Relaxed crystal structures

KCuSc2Se4 (R3m), relaxed in r2SCAN:
{"group": "R3m", "cell": {"a": 3.954, "c": 41.519}, "sites": [["K", "3a", 0, 0, 0], ["Sc", "3a", 0, 0, 0.426], ["Sc", "3a", 0, 0, 0.5762], ["Cu", "3a", 0, 0, 0.8182], ["Se", "3a", 0, 0, 0.7239], ["Se", "3a", 0, 0, 0.1305], ["Se", "3a", 0, 0, 0.875], ["Se", "3a", 0, 0, 0.2796]]}

LiY2CuSe4 (P3m1), relaxed in r2SCAN:
{"group": "P3m1", "cell": {"a": 4.094, "c": 13.339}, "sites": [["Y", "1a", 0, 0, 0], ["Se", "1b", "1/3", "2/3", 0.1315], ["Cu", "1c", "2/3", "1/3", 0.1845], ["Se", "1c", "2/3", "1/3", 0.3663], ["Y", "1a", 0, 0, 0.479], ["Se", "1b", "1/3", "2/3", 0.6086], ["Li", "1c", "2/3", "1/3", 0.6986], ["Se", "1c", "2/3", "1/3", 0.8867]]}

LiCuSc2Se4 (R3m), relaxed in r2SCAN:
{"group": "R3m", "cell": {"a": 3.889, "c": 38.127}, "sites": [["Li", "3a", 0, 0, 0], ["Sc", "3a", 0, 0, 0.4202], ["Sc", "3a", 0, 0, 0.586], ["Cu", "3a", 0, 0, 0.8193], ["Se", "3a", 0, 0, 0.7144], ["Se", "3a", 0, 0, 0.1289], ["Se", "3a", 0, 0, 0.8812], ["Se", "3a", 0, 0, 0.294]]}

NaY2CuSe4 (R3m), relaxed in r2SCAN:
{"group": "R3m", "cell": {"a": 4.104, "c": 39.968}, "sites": [["Na", "3a", 0, 0, 0], ["Y", "3a", 0, 0, 0.422], ["Y", "3a", 0, 0, 0.5814], ["Cu", "3a", 0, 0, 0.8166], ["Se", "3a", 0, 0, 0.7159], ["Se", "3a", 0, 0, 0.1311], ["Se", "3a", 0, 0, 0.8762], ["Se", "3a", 0, 0, 0.2894]]}

LiY2CuSe4 (R-3m), relaxed in r2SCAN:
{"group": "R-3m", "cell": {"a": 4.071, "c": 77.324}, "sites": [["Li", "3a", 0, 0, 0], ["Li", "3b", 0, 0, 0.5], ["Y", "6c", 0, 0, 0.7087], ["Y", "6c", 0, 0, 0.7914], ["Cu", "6c", 0, 0, 0.4071], ["Se", "6c", 0, 0, 0.3542], ["Se", "6c", 0, 0, 0.0636], ["Se", "6c", 0, 0, 0.4376], ["Se", "6c", 0, 0, 0.1458]]}

LiLu2CuSe4 (R-3m), relaxed in r2SCAN:
{"group": "R-3m", "cell": {"a": 4.005, "c": 76.983}, "sites": [["Li", "3a", 0, 0, 0], ["Li", "3b", 0, 0, 0.5], ["Lu", "6c", 0, 0, 0.7087], ["Lu", "6c", 0, 0, 0.7914], ["Cu", "6c", 0, 0, 0.4074], ["Se", "6c", 0, 0, 0.3546], ["Se", "6c", 0, 0, 0.0632], ["Se", "6c", 0, 0, 0.4379], ["Se", "6c", 0, 0, 0.1455]]}
